Relaxed structures: I-4 Cu2ZnSnSe4(100) on I-4 Cu2ZnSnS4(100)

1 cell of Cu2ZnSnSe4(100) on 1 of Cu2ZnSnS4(100), with [010] along [010]; the film is strained by −5.0% and −5.0% in the plane and +6.5% along its normal. The learned potential PET-MAD placed the film on the substrate, for up to three pairs of terminations. DFT then relaxed up to 6 Å on each side of the interface, with the rest of the substrate held and the rest of the film rigid, and the same atoms of each slab alone.

The interface (34 Cu, 36 S, 32 Se, 17 Sn and 17 Zn atoms), relaxed in r2SCAN+rVV10:
136
Lattice="5.3958 0 0 0 10.7689 0 0 0 64" pbc="T T F"
S 1.843 4.797 7.752
S 3.369 6.274 7.856
Sn 2.123 8.341 8.966
Zn 5.387 5.524 9.142
Cu 2.264 3.329 9.341
Cu 0.347 10.395 9.731
S 1.499 1.409 10.274
S 4.068 4.079 10.427
S 4.008 9.297 10.439
S 1.252 6.74 10.65
Cu 2.706 5.37 11.745
Zn 2.773 10.751 11.738
Sn 0.036 2.68 11.829
Cu 5.345 8.118 11.892
S 4.066 6.667 13.097
S 1.294 9.521 13.107
S 4.011 1.289 13.223
S 1.458 4.083 13.206
Cu 0 0 14.502
Cu 2.698 2.692 14.502
Zn 0 5.385 14.502
Sn 2.698 8.077 14.502
S 1.393 1.3 15.773
S 3.968 4.085 15.807
S 1.305 6.684 15.93
S 4.125 9.469 15.895
Zn 2.698 0 17.2
Sn 0 2.692 17.2
Cu 2.698 5.385 17.2
Cu 0 8.077 17.2
S 4.091 6.684 18.471
S 1.27 9.469 18.505
S 4.003 1.3 18.628
S 1.428 4.085 18.593
Cu 0 0 19.898
Cu 2.698 2.692 19.898
Zn 0 5.385 19.898
Sn 2.698 8.077 19.898
S 1.393 1.3 21.168
S 3.968 4.085 21.203
S 1.305 6.684 21.325
S 4.125 9.469 21.291
Zn 2.698 0 22.596
Sn 0 2.692 22.596
Cu 2.698 5.385 22.596
Cu 0 8.077 22.596
S 4.091 6.684 23.866
S 1.27 9.469 23.901
S 4.003 1.3 24.023
S 1.428 4.085 23.989
Cu 0 0 25.294
Cu 2.698 2.692 25.294
Zn 0 5.385 25.294
Sn 2.698 8.077 25.294
S 1.392 1.298 26.558
S 3.967 4.091 26.593
S 1.307 6.677 26.719
S 4.132 9.466 26.686
Sn 0.008 2.706 27.983
Cu 2.7 5.381 27.991
Cu 5.378 8.05 27.99
Zn 2.698 10.765 27.981
S 4.084 6.666 29.279
S 1.277 9.443 29.27
S 3.983 1.329 29.402
S 1.423 4.104 29.392
Cu 5.38 0.001 30.555
Cu 2.79 2.801 30.672
Zn 5.381 5.371 30.718
Sn 2.676 8.051 30.707
Se 1.406 1.317 32.005
S 3.98 4.121 32.086
S 1.301 6.644 32.157
Se 4.184 9.459 32.184
Cu 2.69 5.409 33.416
Cu 0.089 7.943 33.522
Sn 5.365 2.734 33.555
Zn 2.665 10.742 33.572
Se 4.09 6.634 34.964
Se 1.203 9.461 35.013
Se 3.959 1.299 35.132
Se 1.476 4.133 35.062
Cu 5.386 0.048 36.55
Zn 5.389 5.346 36.544
Sn 2.7 8.079 36.545
Cu 2.669 2.701 36.551
Se 1.41 1.287 37.99
Se 3.917 4.11 38.016
Se 1.271 6.668 38.125
Se 4.155 9.494 38.098
Sn 5.384 2.706 39.564
Cu 2.688 5.426 39.568
Cu 5.387 8.07 39.563
Zn 2.685 10.736 39.568
Se 4.107 6.671 41.007
Se 1.215 9.494 41.036
Se 3.969 1.283 41.148
Se 1.457 4.109 41.121
Cu 5.386 0.042 42.591
Cu 2.689 2.686 42.586
Zn 5.383 5.351 42.59
Sn 2.686 8.09 42.587
Se 1.409 1.287 44.03
Se 3.913 4.109 44.059
Se 4.155 9.494 44.144
Se 1.271 6.668 44.171
Sn 5.384 2.706 45.609
Cu 2.688 5.426 45.614
Cu 5.387 8.07 45.609
Zn 2.685 10.736 45.613
Se 4.107 6.671 47.053
Se 1.215 9.494 47.081
Se 3.969 1.283 47.194
Se 1.457 4.109 47.166
Cu 5.386 0.042 48.636
Cu 2.689 2.686 48.632
Zn 5.383 5.351 48.636
Sn 2.686 8.09 48.632
Se 1.409 1.287 50.075
Se 3.913 4.109 50.104
Se 1.271 6.668 50.216
Se 4.155 9.494 50.189
Sn 5.368 2.69 51.65
Cu 0.011 8.076 51.625
Cu 2.651 5.407 51.683
Zn 2.628 10.715 51.684
Se 4.122 6.701 53.02
Se 1.375 4.112 53.207
Se 1.406 9.268 53.157
Se 3.862 1.377 53.31
Cu 5.013 10.321 54.083
Cu 3.166 3.3 54.495
Zn 0.009 5.508 54.672
Sn 3.305 8.405 54.794
Se 1.923 6.406 56.097
Se 3.641 4.69 56.248

The strained slab of I-4 Cu2ZnSnSe4(100) alone (16 Cu, 32 Se, 8 Sn and 8 Zn atoms), relaxed in r2SCAN+rVV10:
64
Lattice="5.3958 0 0 0 10.7689 0 0 0 38.4" pbc="T T F"
Se 4.441 10.1 7.089
Se 0.785 1.057 7.216
Sn 4.754 3.034 8.536
Zn 2.652 0.146 8.646
Cu 4.902 8.7 8.81
Cu 3.055 4.952 9.24
Se 4.228 6.771 9.965
Se 1.301 9.49 10.1
Se 1.288 3.867 10.158
Se 3.93 1.326 10.309
Cu 0.017 0.023 11.605
Zn 0.076 5.34 11.598
Cu 2.662 2.696 11.728
Sn 2.712 8.062 11.652
Se 1.383 1.263 13.104
Se 3.935 4.149 13.095
Se 1.271 6.668 13.219
Se 4.155 9.494 13.191
Sn 5.384 2.706 14.657
Cu 2.688 5.426 14.662
Cu 5.387 8.07 14.657
Zn 2.685 10.736 14.661
Se 4.107 6.671 16.101
Se 1.215 9.494 16.129
Se 3.969 1.283 16.241
Se 1.457 4.109 16.214
Cu 5.386 0.042 17.684
Cu 2.689 2.686 17.68
Zn 5.383 5.351 17.684
Sn 2.686 8.09 17.68
Se 1.409 1.287 19.123
Se 3.913 4.109 19.152
Se 4.155 9.494 19.237
Se 1.271 6.668 19.264
Sn 5.384 2.706 20.703
Cu 2.688 5.426 20.707
Cu 5.387 8.07 20.702
Zn 2.685 10.736 20.706
Se 4.107 6.671 22.146
Se 1.215 9.494 22.175
Se 3.969 1.283 22.287
Se 1.457 4.109 22.26
Cu 5.386 0.042 23.73
Cu 2.689 2.686 23.725
Zn 5.383 5.351 23.729
Sn 2.686 8.09 23.726
Se 1.409 1.287 25.169
Se 3.913 4.109 25.197
Se 1.271 6.668 25.31
Se 4.155 9.494 25.282
Sn 5.368 2.69 26.743
Cu 0.011 8.076 26.718
Cu 2.651 5.407 26.776
Zn 2.628 10.715 26.777
Se 4.122 6.701 28.114
Se 1.375 4.112 28.3
Se 1.406 9.268 28.25
Se 3.862 1.377 28.403
Cu 5.013 10.321 29.176
Cu 3.166 3.3 29.588
Zn 0.009 5.508 29.765
Sn 3.305 8.405 29.887
Se 1.923 6.406 31.191
Se 3.641 4.69 31.341

The interface (34 Cu, 36 S, 32 Se, 17 Sn and 17 Zn atoms), relaxed in r2SCAN+rVV10:
136
Lattice="5.3958 0 0 0 10.7689 0 0 0 64" pbc="T T F"
S 1.429 9.623 7.507
S 3.938 6.584 7.571
Sn 2.661 8.156 8.82
Cu 0.255 10.191 9.213
Zn 5.148 5.97 9.271
Cu 2.686 2.675 10.038
S 1.24 1.166 10.364
S 4.138 4.163 10.417
S 1.423 6.748 10.514
S 4.058 9.38 10.495
Cu 2.729 5.372 11.792
Cu 0.019 8.05 11.775
Zn 2.709 10.719 11.789
Sn 0.029 2.676 11.88
S 4.102 6.687 13.091
S 1.262 9.462 13.129
S 1.463 4.11 13.226
S 3.975 1.28 13.254
Cu 0 0 14.518
Cu 2.698 2.692 14.518
Zn 0 5.385 14.518
Sn 2.698 8.077 14.518
S 1.393 1.3 15.788
S 3.968 4.085 15.823
S 1.305 6.684 15.945
S 4.125 9.469 15.91
Zn 2.698 0 17.215
Sn 0 2.692 17.215
Cu 2.698 5.385 17.215
Cu 0 8.077 17.215
S 4.091 6.684 18.486
S 1.27 9.469 18.521
S 4.003 1.3 18.643
S 1.428 4.085 18.608
Cu 0 0 19.913
Cu 2.698 2.692 19.913
Zn 0 5.385 19.913
Sn 2.698 8.077 19.913
S 1.393 1.3 21.184
S 3.968 4.085 21.218
S 1.305 6.684 21.341
S 4.125 9.469 21.306
Zn 2.698 0 22.611
Sn 0 2.692 22.611
Cu 2.698 5.385 22.611
Cu 0 8.077 22.611
S 4.091 6.684 23.882
S 1.27 9.469 23.916
S 4.003 1.3 24.039
S 1.428 4.085 24.004
Cu 0 0 25.309
Cu 2.698 2.692 25.309
Zn 0 5.385 25.309
Sn 2.698 8.077 25.309
S 1.391 1.3 26.573
S 3.965 4.089 26.613
S 1.306 6.683 26.737
S 4.128 9.467 26.7
Sn 5.394 2.693 28.002
Cu 2.717 5.402 28.005
Cu 0.004 8.075 28.006
Zn 2.688 10.759 27.991
S 4.09 6.7 29.289
S 1.274 9.46 29.319
S 4.003 1.273 29.419
S 1.428 4.105 29.38
Cu 2.704 2.688 30.599
Zn 0.03 5.413 30.703
Sn 2.7 8.083 30.74
Cu 5.3 10.664 30.677
Se 1.389 1.255 32.027
Se 3.921 4.135 32.094
S 1.278 6.718 32.178
S 4.125 9.439 32.18
Cu 2.608 5.535 33.533
Cu 5.392 8.062 33.462
Zn 2.724 10.701 33.549
Sn 0.006 2.707 33.598
Se 4.114 6.69 34.983
Se 1.22 9.47 34.998
Se 3.974 1.266 35.141
Se 1.483 4.128 35.113
Cu 0.017 0.027 36.562
Cu 2.698 2.678 36.566
Zn 5.383 5.353 36.56
Sn 2.691 8.096 36.562
Se 1.415 1.284 38.006
Se 3.917 4.109 38.033
Se 1.276 6.669 38.142
Se 4.159 9.495 38.115
Sn 5.388 2.707 39.581
Cu 2.692 5.427 39.585
Cu 5.391 8.072 39.58
Zn 2.689 10.737 39.584
Se 4.111 6.672 41.024
Se 1.461 4.11 41.137
Se 1.22 9.495 41.052
Se 3.974 1.285 41.165
Cu 5.39 0.043 42.608
Cu 2.694 2.687 42.603
Zn 5.387 5.352 42.607
Sn 2.691 8.092 42.603
Se 1.413 1.288 44.046
Se 3.918 4.111 44.075
Se 1.276 6.669 44.187
Se 4.159 9.495 44.16
Sn 5.388 2.707 45.626
Cu 2.692 5.427 45.63
Cu 5.391 8.072 45.626
Zn 2.689 10.737 45.63
Se 4.111 6.672 47.069
Se 1.22 9.495 47.098
Se 3.974 1.285 47.21
Se 1.461 4.11 47.183
Cu 2.694 2.687 48.648
Sn 2.691 8.092 48.649
Cu 5.39 0.043 48.653
Zn 5.387 5.352 48.652
Se 1.413 1.288 50.092
Se 3.918 4.111 50.12
Se 1.276 6.669 50.233
Se 4.159 9.495 50.206
Sn 5.353 2.68 51.65
Cu 2.685 5.408 51.692
Cu 5.346 8.027 51.679
Zn 2.691 10.74 51.709
Se 1.306 9.362 53.132
Se 1.247 4.25 53.209
Se 3.985 6.76 53.174
Se 4.209 1.077 53.303
Cu 2.689 2.639 53.642
Zn 0.197 5.944 54.648
Cu 5.232 10.132 54.728
Sn 2.72 8.203 55.001
Se 1.508 6.505 56.428
Se 3.894 9.779 56.493

The strained slab of I-4 Cu2ZnSnSe4(100) alone (16 Cu, 32 Se, 8 Sn and 8 Zn atoms), relaxed in r2SCAN+rVV10:
64
Lattice="5.3958 0 0 0 10.7689 0 0 0 38.4" pbc="T T F"
Se 4.199 4.402 6.83
Se 1.205 1.138 6.909
Sn 5.352 2.809 8.327
Cu 2.849 4.709 8.598
Zn 2.497 0.553 8.701
Cu 5.374 8.028 9.677
Se 3.86 6.452 10.001
Se 1.456 9.606 10.119
Se 4.12 1.365 10.155
Se 1.373 3.962 10.189
Cu 0.022 0.003 11.634
Cu 2.747 2.636 11.626
Zn 5.387 5.354 11.606
Sn 2.748 8.046 11.683
Se 1.42 1.287 13.084
Se 3.921 4.103 13.108
Se 1.276 6.669 13.224
Se 4.159 9.495 13.197
Sn 5.388 2.707 14.663
Cu 2.692 5.427 14.667
Cu 5.391 8.072 14.662
Zn 2.689 10.737 14.666
Se 4.111 6.672 16.106
Se 1.22 9.495 16.135
Se 3.974 1.285 16.247
Se 1.461 4.11 16.22
Cu 5.39 0.043 17.69
Cu 2.694 2.687 17.685
Zn 5.387 5.352 17.689
Sn 2.691 8.092 17.686
Se 1.413 1.288 19.129
Se 3.918 4.111 19.157
Se 4.159 9.495 19.242
Se 1.276 6.669 19.27
Sn 5.388 2.707 20.708
Cu 2.692 5.427 20.713
Cu 5.391 8.072 20.708
Zn 2.689 10.737 20.712
Se 4.111 6.672 22.152
Se 1.22 9.495 22.18
Se 3.974 1.285 22.292
Se 1.461 4.11 22.265
Cu 5.39 0.043 23.735
Cu 2.694 2.687 23.731
Zn 5.387 5.352 23.735
Sn 2.691 8.092 23.731
Se 1.413 1.288 25.174
Se 3.918 4.111 25.203
Se 1.276 6.669 25.315
Se 4.159 9.495 25.288
Sn 5.353 2.68 26.732
Cu 2.685 5.408 26.774
Cu 5.346 8.027 26.762
Zn 2.691 10.74 26.791
Se 1.306 9.362 28.214
Se 1.247 4.25 28.291
Se 3.985 6.76 28.257
Se 4.209 1.077 28.385
Cu 2.689 2.639 28.724
Zn 0.197 5.944 29.73
Cu 5.232 10.132 29.811
Sn 2.72 8.203 30.084
Se 1.508 6.505 31.51
Se 3.894 9.779 31.576

The interface (34 Cu, 36 S, 32 Se, 17 Sn and 17 Zn atoms), relaxed in r2SCAN+rVV10:
136
Lattice="5.3958 0 0 0 10.7689 0 0 0 64" pbc="T T F"
S 1.843 4.797 7.634
S 3.369 6.274 7.738
Sn 2.123 8.341 8.848
Zn 5.387 5.524 9.024
Cu 2.264 3.329 9.223
Cu 0.347 10.395 9.613
S 1.499 1.409 10.156
S 4.068 4.079 10.309
S 4.008 9.297 10.321
S 1.252 6.74 10.532
Cu 2.706 5.37 11.627
Zn 2.773 10.751 11.62
Sn 0.036 2.68 11.711
Cu 5.345 8.118 11.774
S 4.066 6.667 12.979
S 1.294 9.521 12.989
S 4.011 1.289 13.105
S 1.458 4.083 13.087
Cu 0 0 14.384
Cu 2.698 2.692 14.384
Zn 0 5.385 14.384
Sn 2.698 8.077 14.384
S 1.393 1.3 15.655
S 3.968 4.085 15.689
S 1.305 6.684 15.812
S 4.125 9.469 15.777
Zn 2.698 0 17.082
Sn 0 2.692 17.082
Cu 2.698 5.385 17.082
Cu 0 8.077 17.082
S 4.091 6.684 18.352
S 1.27 9.469 18.387
S 4.003 1.3 18.509
S 1.428 4.085 18.475
Cu 0 0 19.78
Cu 2.698 2.692 19.78
Zn 0 5.385 19.78
Sn 2.698 8.077 19.78
S 1.393 1.3 21.05
S 3.968 4.085 21.085
S 1.305 6.684 21.207
S 4.125 9.469 21.173
Zn 2.698 0 22.478
Sn 0 2.692 22.478
Cu 2.698 5.385 22.478
Cu 0 8.077 22.478
S 4.091 6.684 23.748
S 1.27 9.469 23.783
S 4.003 1.3 23.905
S 1.428 4.085 23.871
Cu 0 0 25.176
Cu 2.698 2.692 25.176
Zn 0 5.385 25.176
Sn 2.698 8.077 25.176
S 1.389 1.301 26.442
S 3.967 4.09 26.475
S 1.315 6.673 26.603
S 4.13 9.47 26.567
Zn 2.705 0.009 27.861
Sn 0.012 2.716 27.869
Cu 2.707 5.374 27.884
Cu 5.381 8.049 27.857
S 1.272 9.448 29.145
S 4.108 6.664 29.154
S 3.978 1.339 29.286
S 1.42 4.105 29.282
Cu 0.017 0.036 30.43
Sn 2.64 8.002 30.549
Cu 2.806 2.824 30.568
Zn 5.34 5.322 30.644
Se 1.287 1.464 31.892
S 3.995 4.101 32
S 1.291 6.646 32.049
Se 4.222 9.427 32.025
Cu 2.687 5.388 33.298
Zn 5.321 2.875 33.359
Cu 0.082 7.919 33.431
Sn 2.64 0.095 33.533
Se 1.469 4.018 34.865
Se 3.948 6.779 34.856
Se 4.156 1.484 35.014
Se 1.203 9.357 34.993
Cu 5.393 0.047 36.446
Cu 2.687 2.69 36.427
Sn 0.007 5.392 36.43
Zn 2.713 8.133 36.438
Se 1.275 1.452 37.879
Se 4.164 9.393 37.906
Se 3.921 4.008 37.988
Se 1.408 6.834 38.015
Sn 2.691 0.027 39.454
Zn 5.391 2.766 39.457
Cu 2.688 5.431 39.453
Cu 5.388 8.076 39.458
Se 1.464 4.008 40.925
Se 3.969 6.831 40.897
Se 4.106 1.45 41.038
Se 1.223 9.393 41.01
Cu 5.386 0.047 42.476
Cu 2.69 2.691 42.48
Sn 5.389 5.411 42.476
Zn 2.693 8.151 42.48
Se 1.271 1.446 43.919
Se 4.162 9.392 43.948
Se 3.921 4.008 44.033
Se 1.408 6.834 44.06
Sn 2.691 0.027 45.499
Zn 5.391 2.766 45.502
Cu 2.688 5.431 45.498
Cu 5.388 8.076 45.503
Se 3.969 6.831 46.942
Se 1.464 4.008 46.971
Se 4.106 1.45 47.083
Se 1.223 9.393 47.056
Cu 5.386 0.047 48.521
Cu 2.69 2.691 48.526
Sn 5.389 5.411 48.522
Zn 2.693 8.151 48.525
Se 1.271 1.446 49.965
Se 4.162 9.392 49.993
Se 3.921 4.008 50.078
Se 1.408 6.834 50.106
Sn 2.726 0.054 51.523
Zn 5.389 2.763 51.582
Cu 2.734 5.476 51.552
Cu 5.395 8.095 51.565
Se 1.378 4.141 53.005
Se 4.095 6.743 53.047
Se 1.437 9.253 53.082
Se 3.871 1.657 53.176
Cu 5.391 0.095 53.515
Zn 2.487 7.559 54.521
Cu 2.848 3.372 54.601
Sn 5.359 5.3 54.874
Se 1.176 6.999 56.301
Se 4.185 3.724 56.366
